Relaxed structures: Fm-3m NaBr(110) on Pnma Nd2S3(101)

3 cells of NaBr(110) on 1 of Nd2S3(101), with [1-10] along [010]; the film is strained by −2.0% and −2.9% in the plane and +2.1% along its normal. The learned potential PET-MAD placed the film on the substrate, for up to three pairs of terminations. DFT then relaxed up to 6 Å on each side of the interface, with the rest of the substrate held and the rest of the film rigid, and the same atoms of each slab alone.

The interface (27 Br, 27 Na, 32 Nd and 48 S atoms), relaxed in r2SCAN+rVV10:
134
Lattice="4.0437 0 0 0 17.3179 0 0 0 60.48" pbc="T T F"
Nd 1.009 9.821 6.936
S 3.033 7.912 7.202
S 3.032 11.866 7.152
S 3.034 4.715 8.094
Nd 1.013 2.804 8.76
Nd 1.01 12.854 9.127
Nd 1.013 6.623 9.177
S 1.014 15.518 9.326
S 3.037 1.199 9.683
S 1.012 9.787 9.714
S 3.034 12.823 11.085
S 1.012 4.17 11.217
S 3.035 7.074 11.222
Nd 3.036 15.897 11.234
Nd 3.034 9.918 11.746
Nd 3.035 2.452 12.37
S 1.014 0.459 12.493
Nd 1.011 6.345 13.45
S 1.011 14.789 13.359
S 1.011 11.043 13.453
S 3.033 4.585 14.346
S 3.033 8.331 14.253
Nd 3.033 13.03 14.256
S 3.033 1.567 15.16
Nd 1.011 16.87 15.34
Nd 1.011 9.454 15.935
Nd 1.011 3.438 16.203
S 1.011 12.302 16.314
S 3.033 15.221 16.426
S 1.011 6.503 16.55
S 3.033 9.642 17.9
S 1.011 0.924 18.024
S 3.033 3.843 18.136
Nd 3.033 12.707 18.246
Nd 3.033 6.691 18.515
Nd 3.033 16.593 19.11
S 1.011 14.578 19.29
S 1.011 11.56 20.104
Nd 1.011 3.116 20.194
S 1.011 7.814 20.197
S 3.033 5.102 20.997
Nd 3.033 9.801 21
S 3.033 1.356 21.091
S 3.033 15.656 21.904
Nd 1.011 13.641 22.085
Nd 1.011 6.225 22.68
Nd 1.011 0.209 22.948
S 1.011 9.073 23.059
S 3.033 11.992 23.171
S 1.011 3.274 23.295
S 3.033 6.413 24.645
S 1.011 15.013 24.769
S 3.033 0.614 24.881
Nd 3.033 9.478 24.991
Nd 3.033 3.462 25.26
Nd 3.033 13.364 25.855
S 1.011 11.349 26.035
S 1.011 8.331 26.849
S 1.011 4.585 26.942
Nd 1.011 17.204 26.939
S 3.033 1.873 27.742
Nd 3.033 6.572 27.745
S 3.033 15.445 27.836
S 3.033 12.437 28.683
Nd 1.011 10.465 28.809
Nd 1.01 3.009 29.388
S 1.01 5.844 29.848
S 3.033 8.738 29.916
Nd 1.011 14.334 29.92
S 1.01 0.109 29.993
S 3.032 3.157 31.379
S 1.011 11.704 31.497
Nd 3.032 6.274 31.822
S 3.032 14.779 31.774
Nd 3.032 0.12 31.88
Nd 3.033 10.087 32.374
S 1.011 8.14 32.917
S 1.008 5.036 33.656
S 1.009 1.077 33.795
Nd 3.027 3.151 34.19
Na 1 7.201 35.548
Br 3.034 10.023 35.586
Na 1.005 12.085 36.413
Na 0.997 0.268 36.462
Br 0.977 14.849 36.472
Br 0.995 3.269 36.615
Br 3.013 6.561 38.059
Na 3.002 15.003 38.487
Br 3.014 0.615 38.552
Na 3.015 3.575 38.619
Na 3.014 9.343 38.552
Br 3.012 12.126 38.65
Na 0.991 6.447 40.494
Br 0.991 9.276 40.611
Na 0.991 0.624 40.655
Br 0.992 3.596 40.661
Na 0.99 12.225 40.705
Br 0.987 15.081 40.689
Br 3.012 0.66 42.778
Na 3.012 3.546 42.778
Br 3.012 6.432 42.778
Na 3.012 9.319 42.778
Br 3.012 12.205 42.778
Na 3.012 15.091 42.778
Na 0.99 0.66 44.904
Br 0.99 3.546 44.904
Na 0.99 6.432 44.904
Br 0.99 9.319 44.904
Na 0.99 12.205 44.904
Br 0.99 15.091 44.904
Br 3.012 0.66 47.03
Na 3.012 3.546 47.03
Br 3.012 6.432 47.03
Na 3.012 9.319 47.03
Br 3.012 12.205 47.03
Na 3.012 15.091 47.03
Na 0.986 0.659 49.119
Na 0.986 6.431 49.119
Na 0.986 12.204 49.119
Br 0.993 3.544 49.174
Br 0.993 9.317 49.174
Br 0.993 15.09 49.174
Br 3.009 0.659 51.236
Br 3.009 6.431 51.236
Br 3.009 12.204 51.236
Na 3.021 3.546 51.367
Na 3.021 9.319 51.367
Na 3.021 15.092 51.367
Na 0.983 0.659 53.228
Na 0.983 6.432 53.228
Na 0.983 12.204 53.228
Br 0.997 3.544 53.469
Br 0.997 9.317 53.469
Br 0.997 15.09 53.469

The strained slab of Fm-3m NaBr(110) alone (27 Br and 27 Na atoms), relaxed in r2SCAN+rVV10:
54
Lattice="4.0437 0 0 0 17.3179 0 0 0 30.24" pbc="T T F"
Br 1 3.548 6.556
Br 0.977 9.322 6.557
Br 1.005 15.099 6.555
Na 0.999 0.664 6.79
Na 0.981 6.438 6.789
Na 0.98 12.214 6.79
Na 3.018 3.547 8.643
Na 2.997 9.318 8.645
Na 3.025 15.093 8.643
Br 3.022 0.661 8.786
Br 3.009 6.435 8.781
Br 3.009 12.21 8.786
Na 0.986 0.657 10.908
Br 0.996 3.546 10.854
Na 0.987 6.431 10.908
Br 0.992 9.319 10.853
Na 0.988 12.208 10.907
Br 0.991 15.09 10.854
Br 3.011 0.664 12.994
Na 3.011 3.55 12.994
Br 3.011 6.436 12.994
Na 3.011 9.323 12.994
Br 3.011 12.209 12.994
Na 3.011 15.095 12.994
Na 0.99 0.664 15.121
Br 0.99 3.55 15.121
Na 0.99 6.436 15.121
Br 0.99 9.323 15.121
Na 0.99 12.209 15.121
Br 0.99 15.095 15.121
Br 3.011 0.664 17.247
Na 3.011 3.55 17.247
Br 3.011 6.436 17.247
Na 3.011 9.323 17.247
Br 3.011 12.209 17.247
Na 3.011 15.095 17.247
Na 0.985 0.663 19.335
Na 0.985 6.436 19.335
Na 0.985 12.208 19.335
Br 0.992 3.549 19.391
Br 0.992 9.321 19.391
Br 0.992 15.094 19.391
Br 3.008 0.663 21.453
Br 3.008 6.435 21.453
Br 3.008 12.208 21.453
Na 3.021 3.55 21.583
Na 3.021 9.323 21.583
Na 3.021 15.096 21.583
Na 0.983 0.663 23.444
Na 0.983 6.436 23.444
Na 0.983 12.209 23.444
Br 0.997 3.549 23.685
Br 0.997 9.321 23.685
Br 0.997 15.094 23.685
